Relaxed structures from a DFT study of a neutral Ga atom on Si's site in clean Si(001)-2×1, with its top two layers of Ge

They can include metastable forms and reference structures, such as a clean host or a free molecule. Learned potentials proposed many of the starting structures, and made any amorphous part.

A slab (GaGe32H32Si191, net moment 1 μB), relaxed in r2SCAN+rVV10 with the first 64 atoms held:
256
Lattice="15.3748 0 0 0 15.3748 0 0 0 32.5" pbc="T T F"
H 1.133 1.922 6
H 2.711 1.922 6
H 4.977 1.922 6
H 6.554 1.922 6
H 8.82 1.922 6
H 10.398 1.922 6
H 12.664 1.922 6
H 14.242 1.922 6
H 1.133 5.766 6
H 2.711 5.766 6
H 4.977 5.766 6
H 6.554 5.766 6
H 8.82 5.766 6
H 10.398 5.766 6
H 12.664 5.766 6
H 14.242 5.766 6
H 1.133 9.609 6
H 2.711 9.609 6
H 4.977 9.609 6
H 6.554 9.609 6
H 8.82 9.609 6
H 10.398 9.609 6
H 12.664 9.609 6
H 14.242 9.609 6
H 1.133 13.453 6
H 2.711 13.453 6
H 4.977 13.453 6
H 6.554 13.453 6
H 8.82 13.453 6
H 10.398 13.453 6
H 12.664 13.453 6
H 14.242 13.453 6
Si 0 1.922 6.968
Si 3.844 1.922 6.968
Si 7.687 1.922 6.968
Si 11.531 1.922 6.968
Si 0 5.766 6.968
Si 3.844 5.766 6.968
Si 7.687 5.766 6.968
Si 11.531 5.766 6.968
Si 0 9.609 6.968
Si 3.844 9.609 6.968
Si 7.687 9.609 6.968
Si 11.531 9.609 6.968
Si 0 13.453 6.968
Si 3.844 13.453 6.968
Si 7.687 13.453 6.968
Si 11.531 13.453 6.968
Si 0 0 8.327
Si 3.844 0 8.327
Si 7.687 0 8.327
Si 11.531 0 8.327
Si 0 3.844 8.327
Si 3.844 3.844 8.327
Si 7.687 3.844 8.327
Si 11.531 3.844 8.327
Si 0 7.687 8.327
Si 3.844 7.687 8.327
Si 7.687 7.687 8.327
Si 11.531 7.687 8.327
Si 0 11.531 8.327
Si 3.844 11.531 8.327
Si 7.687 11.531 8.327
Si 11.531 11.531 8.327
Si 1.922 0 9.68
Si 5.766 0 9.687
Si 9.609 0 9.682
Si 13.453 0 9.687
Si 1.922 3.844 9.682
Si 5.765 3.844 9.687
Si 9.609 3.844 9.682
Si 13.453 3.844 9.687
Si 1.922 7.688 9.681
Si 5.766 7.687 9.687
Si 9.609 7.687 9.682
Si 13.453 7.687 9.687
Si 1.922 11.531 9.682
Si 5.766 11.531 9.687
Si 9.609 11.531 9.682
Si 13.453 11.531 9.687
Si 1.923 1.921 11.036
Si 5.767 1.922 11.048
Si 9.609 1.922 11.039
Si 13.452 1.922 11.047
Si 1.922 5.766 11.037
Si 5.766 5.766 11.048
Si 9.609 5.766 11.039
Si 13.452 5.766 11.047
Si 1.922 9.609 11.037
Si 5.766 9.609 11.047
Si 9.609 9.609 11.039
Si 13.452 9.609 11.047
Si 1.923 13.454 11.036
Si 5.767 13.453 11.048
Si 9.609 13.453 11.038
Si 13.452 13.453 11.048
Si 0.006 1.92 12.399
Si 3.838 1.922 12.4
Si 7.693 1.923 12.403
Si 11.525 1.923 12.402
Si 0.005 5.766 12.4
Si 3.838 5.767 12.4
Si 7.693 5.766 12.403
Si 11.525 5.767 12.402
Si 0.005 9.609 12.4
Si 3.838 9.608 12.4
Si 7.693 9.607 12.403
Si 11.526 9.608 12.402
Si 0.006 13.454 12.399
Si 3.838 13.454 12.4
Si 7.694 13.451 12.403
Si 11.525 13.452 12.403
Si 0.005 0 13.76
Si 3.833 0 13.76
Si 7.693 0 13.76
Si 11.518 0.001 13.761
Si 0.013 3.841 13.756
Si 3.837 3.845 13.756
Si 7.699 3.845 13.763
Si 11.523 3.846 13.761
Si 0.006 7.687 13.759
Si 3.835 7.688 13.762
Si 7.694 7.687 13.764
Si 11.519 7.688 13.763
Si 0.014 11.532 13.756
Si 3.837 11.531 13.756
Si 7.699 11.529 13.763
Si 11.523 11.53 13.761
Si 1.917 0 15.136
Si 5.762 0 15.103
Si 9.605 0 15.138
Si 13.448 0 15.103
Si 1.926 3.844 15.134
Si 5.765 3.848 15.099
Si 13.458 3.842 15.095
Si 9.613 3.852 15.143
Si 1.919 7.687 15.136
Si 5.764 7.687 15.106
Si 9.607 7.687 15.142
Si 13.451 7.687 15.102
Si 1.926 11.529 15.133
Si 5.765 11.528 15.098
Si 9.613 11.523 15.142
Si 13.459 11.533 15.095
Si 5.761 1.927 16.449
Si 13.456 5.76 16.448
Si 13.456 9.615 16.448
Si 5.761 13.448 16.448
Si 1.92 1.923 16.501
Si 9.605 1.926 16.502
Si 13.449 1.924 16.453
Si 1.926 5.764 16.501
Si 5.771 5.764 16.457
Si 9.61 5.772 16.517
Si 1.927 9.609 16.502
Si 5.77 9.611 16.456
Si 9.61 9.603 16.516
Si 9.606 13.45 16.501
Si 1.92 13.451 16.5
Si 13.449 13.451 16.451
Si 3.867 1.92 17.836
Si 7.655 1.937 17.832
Si 11.552 1.926 17.838
Si 15.346 1.926 17.834
Si 3.872 5.769 17.838
Si 11.57 5.78 17.837
Si 15.352 5.762 17.832
Si 3.872 9.602 17.838
Si 7.658 9.595 17.849
Si 11.57 9.595 17.837
Si 15.353 9.61 17.832
Si 7.656 13.442 17.831
Si 15.346 13.448 17.833
Si 3.866 13.451 17.834
Si 11.553 13.45 17.836
Si 7.66 5.782 17.851
Si 7.641 0.002 19.165
Si 11.569 0 19.197
Si 15.343 -0.001 19.185
Si 3.87 3.843 19.191
Si 15.323 3.845 19.201
Si 7.636 3.855 19.203
Si 11.549 3.854 19.193
Si 0 7.685 19.187
Si 3.901 7.685 19.209
Si 7.665 7.691 19.224
Si 11.62 7.688 19.207
Si 3.868 11.527 19.19
Si 7.634 11.524 19.2
Si 11.549 11.523 19.191
Si 15.322 11.528 19.199
Si 3.888 15.372 19.196
Si 9.589 0.005 20.447
Si 1.911 3.841 20.475
Si 9.596 3.843 20.487
Si 1.944 7.684 20.474
Ga 9.663 7.69 20.526
Si 1.91 11.528 20.474
Si 9.594 11.543 20.482
Si 1.925 15.372 20.472
Si 5.781 -0.001 20.625
Si 13.466 -0.001 20.622
Si 5.743 3.845 20.635
Si 13.426 3.844 20.628
Si 5.787 7.685 20.635
Si 13.506 7.685 20.612
Si 5.742 11.526 20.633
Si 13.425 11.53 20.625
Si 1.916 1.918 21.806
Si 9.596 1.908 21.781
Si 1.927 5.762 21.809
Si 1.924 9.605 21.807
Si 1.915 13.451 21.805
Si 9.592 13.476 21.781
Si 9.603 5.71 21.886
Si 9.6 9.679 21.88
Si 5.762 1.918 22.007
Si 13.446 1.919 22.011
Si 5.774 5.764 22.022
Si 13.466 5.769 22.011
Si 5.77 9.607 22.018
Si 13.467 9.603 22.005
Si 5.76 13.452 22.006
Si 13.445 13.452 22.01
Ge 3.782 1.789 23.348
Ge 11.445 1.789 23.309
Ge 0.05 2.057 23.349
Ge 7.743 2.051 23.345
Ge 0.05 13.316 23.348
Ge 7.737 13.31 23.348
Ge 3.781 13.589 23.348
Ge 11.441 13.58 23.304
Ge 0.065 5.628 23.352
Ge 7.717 5.587 23.417
Ge 3.792 5.9 23.356
Ge 11.507 5.909 23.379
Ge 3.788 9.479 23.353
Ge 11.507 9.455 23.37
Ge 0.062 9.747 23.353
Ge 7.716 9.767 23.408
Ge 0.977 -0.001 24.191
Ge 2.867 3.846 24.196
Ge 10.542 3.872 24.233
Ge 0.99 7.688 24.194
Ge 8.64 7.678 24.181
Ge 2.863 11.533 24.196
Ge 10.534 11.492 24.217
Ge 8.66 15.366 24.187
Ge 3.338 0.002 25.041
Ge 0.503 3.841 25.048
Ge 3.348 7.691 25.045
Ge 0.5 11.534 25.049
Ge 11.02 15.369 25.048
Ge 8.165 3.796 25.104
Ge 10.995 7.687 25.068
Ge 8.162 11.557 25.096

A slab (GaGe32H32Si191, net moment 1 μB), relaxed in r2SCAN+rVV10 with the first 64 atoms held:
256
Lattice="15.3748 0 0 0 15.3748 0 0 0 32.5" pbc="T T F"
H 1.133 1.922 6
H 2.711 1.922 6
H 4.977 1.922 6
H 6.554 1.922 6
H 8.82 1.922 6
H 10.398 1.922 6
H 12.664 1.922 6
H 14.242 1.922 6
H 1.133 5.766 6
H 2.711 5.766 6
H 4.977 5.766 6
H 6.554 5.766 6
H 8.82 5.766 6
H 10.398 5.766 6
H 12.664 5.766 6
H 14.242 5.766 6
H 1.133 9.609 6
H 2.711 9.609 6
H 4.977 9.609 6
H 6.554 9.609 6
H 8.82 9.609 6
H 10.398 9.609 6
H 12.664 9.609 6
H 14.242 9.609 6
H 1.133 13.453 6
H 2.711 13.453 6
H 4.977 13.453 6
H 6.554 13.453 6
H 8.82 13.453 6
H 10.398 13.453 6
H 12.664 13.453 6
H 14.242 13.453 6
Si 0 1.922 6.968
Si 3.844 1.922 6.968
Si 7.687 1.922 6.968
Si 11.531 1.922 6.968
Si 0 5.766 6.968
Si 3.844 5.766 6.968
Si 7.687 5.766 6.968
Si 11.531 5.766 6.968
Si 0 9.609 6.968
Si 3.844 9.609 6.968
Si 7.687 9.609 6.968
Si 11.531 9.609 6.968
Si 0 13.453 6.968
Si 3.844 13.453 6.968
Si 7.687 13.453 6.968
Si 11.531 13.453 6.968
Si 0 0 8.327
Si 3.844 0 8.327
Si 7.687 0 8.327
Si 11.531 0 8.327
Si 0 3.844 8.327
Si 3.844 3.844 8.327
Si 7.687 3.844 8.327
Si 11.531 3.844 8.327
Si 0 7.687 8.327
Si 3.844 7.687 8.327
Si 7.687 7.687 8.327
Si 11.531 7.687 8.327
Si 0 11.531 8.327
Si 3.844 11.531 8.327
Si 7.687 11.531 8.327
Si 11.531 11.531 8.327
Si 1.921 0 9.68
Si 5.766 0 9.687
Si 9.609 0 9.682
Si 13.452 0 9.687
Si 1.922 3.844 9.682
Si 5.766 3.844 9.687
Si 9.609 3.844 9.682
Si 13.453 3.844 9.687
Si 1.922 7.687 9.681
Si 5.766 7.688 9.687
Si 9.609 7.688 9.682
Si 13.453 7.688 9.687
Si 1.922 11.531 9.682
Si 5.766 11.531 9.687
Si 9.609 11.531 9.682
Si 13.453 11.531 9.687
Si 1.921 1.921 11.036
Si 5.766 1.922 11.048
Si 9.61 1.922 11.038
Si 13.452 1.922 11.048
Si 1.922 5.766 11.037
Si 5.766 5.766 11.047
Si 9.61 5.766 11.039
Si 13.452 5.766 11.047
Si 1.922 9.609 11.037
Si 5.766 9.609 11.047
Si 9.61 9.609 11.039
Si 13.452 9.609 11.048
Si 1.921 13.454 11.036
Si 5.767 13.453 11.047
Si 9.61 13.453 11.039
Si 13.452 13.453 11.048
Si 0.006 1.921 12.4
Si 3.837 1.921 12.399
Si 7.694 1.922 12.403
Si 11.525 1.924 12.403
Si 0.005 5.767 12.4
Si 3.839 5.766 12.4
Si 7.693 5.767 12.402
Si 11.526 5.767 12.403
Si 0.006 9.608 12.4
Si 3.839 9.609 12.4
Si 7.693 9.608 12.402
Si 11.525 9.609 12.403
Si 0.005 13.453 12.4
Si 3.838 13.454 12.398
Si 7.694 13.452 12.402
Si 11.525 13.452 12.403
Si 0.011 0 13.76
Si 3.839 0 13.76
Si 7.7 -0.001 13.761
Si 11.526 0 13.76
Si 0.006 3.844 13.756
Si 3.83 3.843 13.756
Si 7.695 3.845 13.761
Si 11.519 3.846 13.763
Si 0.009 7.687 13.762
Si 3.838 7.688 13.759
Si 7.699 7.687 13.763
Si 11.524 7.688 13.764
Si 0.006 11.53 13.757
Si 3.831 11.534 13.756
Si 7.695 11.529 13.761
Si 11.519 11.53 13.763
Si 1.927 0 15.136
Si 5.77 -0.001 15.102
Si 9.614 0 15.138
Si 13.456 0 15.103
Si 1.918 3.846 15.133
Si 5.759 3.842 15.095
Si 13.453 3.847 15.098
Si 9.606 3.852 15.142
Si 1.925 7.688 15.136
Si 5.767 7.687 15.102
Si 9.612 7.687 15.142
Si 13.455 7.688 15.106
Si 1.918 11.532 15.134
Si 5.76 11.533 15.095
Si 9.606 11.523 15.143
Si 13.453 11.527 15.099
Si 13.458 1.926 16.448
Si 5.763 5.76 16.448
Si 5.762 9.615 16.448
Si 13.457 13.448 16.449
Si 1.924 1.924 16.499
Si 5.769 1.923 16.451
Si 9.613 1.925 16.501
Si 1.917 5.766 16.501
Si 9.609 5.772 16.516
Si 13.449 5.764 16.455
Si 1.917 9.611 16.501
Si 9.608 9.603 16.517
Si 13.447 9.61 16.458
Si 9.613 13.449 16.502
Si 1.923 13.452 16.501
Si 5.77 13.45 16.453
Si 3.872 1.927 17.833
Si 7.666 1.924 17.836
Si 11.563 1.932 17.831
Si 15.353 1.924 17.834
Si 3.866 5.765 17.832
Si 7.649 5.78 17.837
Si 11.56 5.78 17.849
Si 15.346 5.774 17.838
Si 3.866 9.613 17.831
Si 7.649 9.595 17.837
Si 15.347 9.607 17.838
Si 3.872 13.449 17.834
Si 7.667 13.449 17.838
Si 11.563 13.438 17.833
Si 15.352 13.455 17.836
Si 11.558 9.593 17.851
Si 3.875 0.002 19.185
Si 7.649 0 19.196
Si 15.33 0.004 19.196
Si 3.896 3.847 19.198
Si 15.351 3.849 19.189
Si 7.67 3.851 19.19
Si 11.585 3.851 19.2
Si 3.844 7.69 19.187
Si 7.599 7.687 19.207
Si 11.554 7.684 19.224
Si 15.318 7.691 19.209
Si 3.896 11.53 19.201
Si 7.67 11.52 19.193
Si 11.582 11.52 19.204
Si 15.349 11.532 19.191
Si 11.578 15.373 19.166
Si 9.629 15.369 20.447
Si 1.919 0.003 20.472
Si 1.934 3.848 20.474
Si 9.626 3.83 20.482
Si 1.9 7.692 20.475
Ga 9.556 7.686 20.526
Si 1.933 11.534 20.475
Si 9.623 11.53 20.489
Si 5.752 0.001 20.622
Si 13.438 0.002 20.625
Si 5.793 3.845 20.624
Si 13.478 3.849 20.632
Si 5.712 7.691 20.611
Si 13.432 7.692 20.635
Si 5.793 11.531 20.628
Si 13.476 11.531 20.635
Si 1.93 1.925 21.805
Si 9.628 1.898 21.782
Si 1.92 5.77 21.808
Si 1.917 9.613 21.809
Si 1.927 13.458 21.806
Si 9.621 13.466 21.782
Si 9.62 5.694 21.878
Si 9.616 9.663 21.889
Si 5.773 1.923 22.009
Si 13.46 1.924 22.006
Si 5.752 5.772 22.003
Si 13.451 5.77 22.017
Si 5.752 9.605 22.011
Si 13.445 9.612 22.023
Si 5.772 13.456 22.01
Si 13.456 13.458 22.007
Ge 0.064 1.787 23.348
Ge 7.777 1.795 23.304
Ge 3.795 2.059 23.348
Ge 11.483 2.069 23.349
Ge 3.794 13.317 23.349
Ge 11.474 13.328 23.344
Ge 0.061 13.587 23.348
Ge 7.772 13.587 23.31
Ge 3.783 5.628 23.353
Ge 11.503 5.615 23.404
Ge 0.057 5.897 23.354
Ge 7.712 5.922 23.367
Ge 0.052 9.476 23.357
Ge 7.711 9.468 23.382
Ge 3.778 9.747 23.352
Ge 11.502 9.792 23.42
Ge 2.867 0.001 24.19
Ge 10.558 0.014 24.187
Ge 0.982 3.843 24.195
Ge 8.684 3.885 24.212
Ge 2.855 7.687 24.194
Ge 10.578 7.702 24.181
Ge 0.977 11.53 24.196
Ge 8.674 11.506 24.235
Ge 0.506 0 25.04
Ge 8.199 0.008 25.048
Ge 3.346 3.841 25.049
Ge 0.497 7.685 25.045
Ge 3.341 11.534 25.048
Ge 11.056 3.825 25.092
Ge 8.224 7.687 25.07
Ge 11.051 11.585 25.105

A slab (GaGe32H32Si191, net moment 0.7 μB), relaxed in r2SCAN+rVV10 with the first 64 atoms held:
256
Lattice="15.3748 0 0 0 15.3748 0 0 0 32.5" pbc="T T F"
H 1.133 1.922 6
H 2.711 1.922 6
H 4.977 1.922 6
H 6.554 1.922 6
H 8.82 1.922 6
H 10.398 1.922 6
H 12.664 1.922 6
H 14.242 1.922 6
H 1.133 5.766 6
H 2.711 5.766 6
H 4.977 5.766 6
H 6.554 5.766 6
H 8.82 5.766 6
H 10.398 5.766 6
H 12.664 5.766 6
H 14.242 5.766 6
H 1.133 9.609 6
H 2.711 9.609 6
H 4.977 9.609 6
H 6.554 9.609 6
H 8.82 9.609 6
H 10.398 9.609 6
H 12.664 9.609 6
H 14.242 9.609 6
H 1.133 13.453 6
H 2.711 13.453 6
H 4.977 13.453 6
H 6.554 13.453 6
H 8.82 13.453 6
H 10.398 13.453 6
H 12.664 13.453 6
H 14.242 13.453 6
Si 0 1.922 6.968
Si 3.844 1.922 6.968
Si 7.687 1.922 6.968
Si 11.531 1.922 6.968
Si 0 5.766 6.968
Si 3.844 5.766 6.968
Si 7.687 5.766 6.968
Si 11.531 5.766 6.968
Si 0 9.609 6.968
Si 3.844 9.609 6.968
Si 7.687 9.609 6.968
Si 11.531 9.609 6.968
Si 0 13.453 6.968
Si 3.844 13.453 6.968
Si 7.687 13.453 6.968
Si 11.531 13.453 6.968
Si 0 0 8.327
Si 3.844 0 8.327
Si 7.687 0 8.327
Si 11.531 0 8.327
Si 0 3.844 8.327
Si 3.844 3.844 8.327
Si 7.687 3.844 8.327
Si 11.531 3.844 8.327
Si 0 7.687 8.327
Si 3.844 7.687 8.327
Si 7.687 7.687 8.327
Si 11.531 7.687 8.327
Si 0 11.531 8.327
Si 3.844 11.531 8.327
Si 7.687 11.531 8.327
Si 11.531 11.531 8.327
Si 5.766 0 9.688
Si 9.609 0.001 9.683
Si 1.921 3.844 9.682
Si 5.765 3.844 9.688
Si 9.609 3.844 9.683
Si 13.453 3.844 9.687
Si 1.922 7.687 9.682
Si 5.766 7.687 9.688
Si 9.609 7.687 9.683
Si 13.453 7.687 9.687
Si 1.921 11.533 9.681
Si 5.766 11.53 9.688
Si 9.609 11.531 9.683
Si 13.454 11.533 9.685
Si 1.921 15.373 9.681
Si 13.454 15.373 9.685
Si 1.919 1.919 11.035
Si 5.767 1.922 11.048
Si 9.608 1.923 11.04
Si 13.455 1.919 11.043
Si 1.922 5.765 11.039
Si 5.767 5.766 11.049
Si 9.608 5.766 11.04
Si 13.452 5.765 11.048
Si 1.919 9.612 11.034
Si 5.767 9.609 11.048
Si 9.608 9.609 11.04
Si 13.455 9.612 11.043
Si 1.922 13.453 11.039
Si 5.766 13.453 11.048
Si 9.608 13.453 11.039
Si 13.452 13.453 11.048
Si 0.005 1.921 12.401
Si 3.835 1.919 12.396
Si 7.692 1.928 12.407
Si 11.53 1.919 12.396
Si 0.005 5.765 12.402
Si 3.839 5.766 12.403
Si 7.693 5.765 12.406
Si 11.526 5.766 12.403
Si 0.005 9.609 12.401
Si 3.835 9.613 12.395
Si 7.692 9.604 12.406
Si 11.531 9.613 12.396
Si 0.005 13.452 12.402
Si 3.839 13.453 12.403
Si 7.692 13.453 12.404
Si 11.524 13.453 12.403
Si 0.004 -0.001 13.76
Si 3.833 0.001 13.76
Si 7.692 0.002 13.76
Si 11.519 0.001 13.761
Si 0.01 3.842 13.761
Si 3.835 3.837 13.753
Si 7.698 3.848 13.771
Si 11.528 3.836 13.753
Si 0.005 7.687 13.761
Si 3.829 7.696 13.753
Si 7.694 7.684 13.769
Si 11.523 7.695 13.754
Si 0.01 11.53 13.761
Si 3.839 11.531 13.759
Si 7.698 11.529 13.762
Si 11.524 11.53 13.76
Si 1.918 0 15.135
Si 5.763 0.005 15.104
Si 9.604 0.005 15.139
Si 13.448 0 15.103
Si 1.926 3.845 15.134
Si 13.455 3.845 15.101
Si 5.756 3.854 15.1
Si 9.625 3.853 15.133
Si 1.919 7.685 15.135
Si 5.751 7.68 15.098
Si 9.619 7.678 15.133
Si 13.449 7.684 15.102
Si 1.926 11.53 15.136
Si 5.768 11.527 15.105
Si 9.612 11.526 15.139
Si 13.455 11.53 15.102
Si 5.745 5.77 16.446
Si 1.921 1.923 16.5
Si 5.767 1.93 16.453
Si 9.603 1.93 16.503
Si 13.45 1.923 16.453
Si 1.914 5.765 16.506
Si 9.631 5.766 16.495
Si 13.461 5.764 16.459
Si 1.922 9.607 16.501
Si 5.769 9.603 16.454
Si 9.605 9.601 16.502
Si 13.452 9.607 16.453
Si 1.921 13.453 16.501
Si 5.766 13.454 16.452
Si 9.608 13.452 16.499
Si 13.452 13.452 16.454
Si 3.869 1.923 17.833
Si 7.658 1.923 17.847
Si 11.552 1.921 17.835
Si 15.348 1.925 17.834
Si 3.862 5.769 17.821
Ga 7.667 5.762 17.837
Si 11.562 5.765 17.822
Si 15.352 5.762 17.836
Si 3.871 9.603 17.834
Si 7.661 9.615 17.848
Si 11.554 9.601 17.834
Si 15.35 9.61 17.834
Si 15.35 13.449 17.837
Si 3.869 13.457 17.835
Si 7.663 13.45 17.837
Si 11.554 13.453 17.836
Si 3.894 0.003 19.199
Si 11.581 0 19.197
Si 15.348 0.002 19.188
Si 3.87 3.849 19.186
Si 7.626 3.82 19.222
Si 11.543 3.844 19.191
Si 15.319 3.842 19.201
Si 3.901 7.684 19.199
Si 7.664 7.714 19.212
Si 11.579 7.68 19.197
Si 15.351 7.687 19.19
Si 3.867 11.531 19.185
Si 7.634 11.537 19.199
Si 11.553 11.525 19.187
Si 15.321 11.527 19.199
Si 7.662 15.371 19.187
Si 1.931 0.004 20.474
Si 9.619 0.003 20.473
Si 1.912 3.844 20.471
Si 9.584 3.825 20.483
Si 1.937 7.692 20.473
Si 9.621 7.703 20.483
Si 1.911 11.532 20.473
Si 9.598 11.527 20.475
Si 5.787 0.001 20.628
Si 5.74 3.828 20.634
Si 13.422 3.838 20.628
Si 5.794 7.702 20.634
Si 13.473 7.684 20.627
Si 5.739 11.531 20.628
Si 13.427 11.526 20.629
Si 13.474 15.372 20.629
Si 1.922 1.926 21.81
Si 9.623 1.91 21.832
Si 1.919 5.767 21.804
Si 9.606 5.765 21.799
Si 1.924 9.613 21.81
Si 9.627 9.617 21.832
Si 1.917 13.455 21.805
Si 9.61 13.454 21.801
Si 5.754 1.915 22.027
Si 13.448 1.916 22.012
Si 5.765 5.765 22.007
Si 13.448 5.76 22.007
Si 5.756 9.617 22.026
Si 13.453 9.603 22.01
Si 13.447 13.448 22.006
Si 5.762 13.454 22.016
Ge 0.054 2.054 23.349
Ge 0.051 5.628 23.348
Ge 7.743 5.628 23.343
Ge 3.784 5.896 23.344
Ge 11.469 5.885 23.346
Ge 0.05 13.317 23.347
Ge 7.749 13.314 23.339
Ge 3.779 13.584 23.348
Ge 11.469 13.57 23.345
Ge 3.78 1.769 23.366
Ge 11.487 1.765 23.379
Ge 7.739 2.059 23.357
Ge 3.784 9.474 23.364
Ge 11.496 9.462 23.384
Ge 0.056 9.741 23.351
Ge 7.744 9.755 23.353
Ge 8.673 0.001 24.197
Ge 2.851 3.837 24.196
Ge 10.564 3.827 24.197
Ge 0.974 7.681 24.196
Ge 8.667 7.688 24.189
Ge 2.839 11.53 24.204
Ge 10.574 11.513 24.209
Ge 0.97 15.37 24.2
Ge 0.492 3.841 25.045
Ge 8.198 3.848 25.05
Ge 11.027 7.662 25.047
Ge 0.48 11.531 25.048
Ge 3.333 7.678 25.053
Ge 8.199 11.54 25.056
Ge 11.036 15.344 25.057
Ge 3.325 15.358 25.065
